Relaxed structures: Li4BaSe2I2

In Li4BaSe2I2, one Se atom in 8 was replaced by As or Bi. All runs used one cell of 36 atoms, in which the atoms and the lattice relaxed.

Bi substituting for Se in Li4BaSe2I2 (P4/mmm), 1 in 8, spin-polarized, relaxed in PBE (GPAW):
{"group": "I4mm", "cell": {"a": 9.805, "c": 23.478}, "sites": [["Ba", "2a", 0, 0, 0.0015], ["Ba", "2a", 0, 0, 0.5037], ["Ba", "4b", 0, 0.5, 0.4996], ["Bi", "2a", 0, 0, 0.3589], ["I", "8c", 0.2453, 0.2453, 0.7476], ["I", "8c", 0.2494, 0.2494, 0.011], ["Li", "8d", 0, 0.2486, 0.8322], ["Li", "8d", 0, 0.2506, 0.6674], ["Li", "8d", 0, 0.2506, 0.1661], ["Li", "8d", 0, 0.2706, 0.3247], ["Se", "2a", 0, 0, 0.1379], ["Se", "2a", 0, 0, 0.6362], ["Se", "2a", 0, 0, 0.8655], ["Se", "4b", 0, 0.5, 0.1362], ["Se", "4b", 0, 0.5, 0.3645]]}
